Relaxed surfaces of ScNi4P2 (Cmmm)

Miller indices refer to the conventional cell with roughly a = 3.7 Å, b = 12.7 Å, c = 3.7 Å. A slab's termination, or an adsorbate's site, needn't be the most stable one. Unless it was free, the lattice is the bulk crystal's, which may come from another functional.

A (010) slab (24 Ni, 12 P and 6 Sc atoms), relaxed in r2SCAN:
42
Lattice="3.7296 0 0 0 7.4604 0 0 0 33.3343" pbc="T T F"
Sc 0 0 7.917
P 1.865 1.822 8.517
P 1.865 5.638 8.517
Ni 1.865 3.73 9.588
Ni 0 1.97 9.677
Ni 0 5.491 9.677
Ni 1.865 0 9.797
Ni 0 0 11.381
Ni 1.865 1.94 11.376
Ni 0 3.73 11.418
Ni 1.865 5.52 11.376
P 0 1.849 12.477
P 0 5.612 12.477
Sc 1.865 0 13.582
Sc 1.865 3.73 13.613
P 0 1.859 14.711
P 0 5.602 14.711
Ni 0 0 15.801
Ni 1.865 1.855 15.812
Ni 0 3.73 15.783
Ni 1.865 5.605 15.812
Ni 0 1.875 17.522
Ni 1.865 3.73 17.534
Ni 0 5.585 17.522
Ni 1.865 0 17.551
P 1.865 1.871 18.624
P 1.865 5.589 18.624
Sc 0 0 19.721
Sc 0 3.73 19.752
P 1.865 1.881 20.858
P 1.865 5.579 20.858
Ni 1.865 0 21.916
Ni 0 1.79 21.958
Ni 1.865 3.73 21.954
Ni 0 5.671 21.958
Ni 0 3.73 23.538
Ni 0 0 23.746
Ni 1.865 1.761 23.657
Ni 1.865 5.7 23.657
P 0 1.908 24.817
P 0 5.552 24.817
Sc 1.865 3.73 25.417

A (010) slab (12 Ni, 6 P and 3 Sc atoms), relaxed in r2SCAN with the first 9 atoms held:
21
Lattice="3.7296 0 0 0 3.7302 0 0 0 32.2133" pbc="T T F"
P 0 1.865 12.474
Sc 1.865 0 13.595
P 0 1.865 14.716
Ni 0 0 15.798
Ni 1.865 1.865 15.811
Ni 1.865 0 17.536
Ni 0 1.865 17.523
P 1.865 1.865 18.619
Sc 0 0 19.74
Sc 0 0 7.84
P 1.865 1.865 8.336
Ni 1.865 0 9.666
Ni 0 1.865 9.693
Ni 0 0 11.407
Ni 1.865 1.865 11.375
P 1.865 1.865 20.853
Ni 0 1.865 21.948
Ni 1.865 0 21.954
Ni 1.865 1.865 23.647
Ni 0 0 23.655
P 0 1.865 24.702

A (130) slab (16 Ni, 8 P and 4 Sc atoms), relaxed in r2SCAN:
28
Lattice="3.7302 0 0 0 8.31 0 0 0 25.7047" pbc="T T F"
Ni 1.865 0.728 7.756
P 1.865 6.909 8.024
Ni 0 1.988 8.775
Sc 0 5.003 8.797
Ni 0 7.789 8.812
P 1.865 2.984 8.957
Ni 1.865 0.92 10.053
Ni 1.865 6.682 10.218
P 1.865 4.581 10.833
Ni 0 7.941 11.345
Sc 0 2.535 11.489
Ni 0 5.379 11.567
P 1.865 0.422 12.117
Ni 1.865 6.666 12.745
Ni 1.865 4.155 12.96
P 1.865 2.089 13.588
Ni 0 5.442 14.137
Sc 0 8.286 14.215
Ni 0 2.88 14.36
P 1.865 6.24 14.872
Ni 1.865 4.139 15.486
Ni 1.865 1.591 15.652
P 1.865 7.837 16.748
Ni 0 0.523 16.929
Ni 0 3.032 16.893
Sc 0 5.818 16.908
P 1.865 3.912 17.68
Ni 1.865 1.783 17.949

A (041) slab (20 Ni, 10 P and 5 Sc atoms), relaxed in r2SCAN:
35
Lattice="3.7296 0 0 -1.8648 9.6652 0 0 0 25.7279" pbc="T T F"
Ni 0 2.609 7.65
P 0 4.768 7.719
Ni 0 0.142 7.923
Sc 1.865 6.749 8.231
P 0 8.824 8.204
Ni 1.865 3.962 8.59
Ni 1.865 1.44 8.76
Ni 0 5.367 9.834
Ni 0 2.843 10.019
P 0 7.523 10.139
Sc 1.865 9.66 10.5
P 1.865 2.124 10.841
Ni 1.865 6.853 11.029
Ni 1.865 4.283 11.112
Ni 0 8.28 12.176
Ni 0 5.752 12.332
P 1.865 0.736 12.587
Sc 0 2.879 12.864
P 1.865 5.023 13.141
Ni 0 0.007 13.395
Ni 1.865 7.144 13.551
Ni 1.865 1.475 14.616
Ni 0 8.571 14.699
P 1.865 3.634 14.886
Sc 0 5.763 15.228
P 1.865 7.901 15.588
Ni 0 2.916 15.709
Ni 0 0.391 15.894
Ni 1.865 4.319 16.968
Ni 1.865 1.797 17.138
P 1.865 6.599 17.523
Sc 0 8.675 17.497
Ni 0 5.616 17.805
P 0 0.991 18.009
Ni 0 3.15 18.078

A (061) slab (24 Ni, 12 P and 6 Sc atoms), relaxed in r2SCAN with the first 19 atoms held:
42
Lattice="3.7296 0 0 -1.8648 12.7667 0 0 0 25.5874" pbc="T T F"
Ni 1.865 10.87 10.905
Sc 0 6.539 11.041
P 1.865 8.714 10.956
P 1.865 4.365 11.126
Ni 1.865 2.209 11.177
Ni 0 12.511 11.791
Ni 0 3.838 12.086
Ni 0 1.373 12.7
Sc 0 9.809 12.836
P 1.865 11.984 12.751
P 1.865 7.635 12.921
Ni 1.865 5.479 12.972
Ni 1.865 3.014 13.586
Ni 0 7.107 13.881
P 0 2.487 14.547
Ni 0 4.642 14.496
Sc 1.865 0.312 14.632
P 1.865 10.904 14.716
Ni 1.865 8.749 14.767
P 0 10.626 7.479
Ni 0 8.492 7.768
Sc 1.865 12.524 7.818
Ni 0 6.158 8.489
Ni 1.865 9.996 8.476
P 1.865 5.258 8.941
P 1.865 1.216 9.146
Ni 1.865 7.575 9.082
Sc 0 3.271 9.38
Ni 0 11.715 9.451
Ni 0 9.262 10.038
Ni 0 0.624 10.308
Ni 1.865 6.296 15.42
Ni 0 10.309 15.599
Sc 1.865 3.636 16.303
Ni 0 7.861 16.303
P 0 5.669 16.424
Ni 1.865 12.043 16.597
P 0 1.592 16.714
Ni 1.865 9.574 17.148
Ni 1.865 0.737 17.193
Ni 0 11.145 17.861
P 0 9.049 18.091
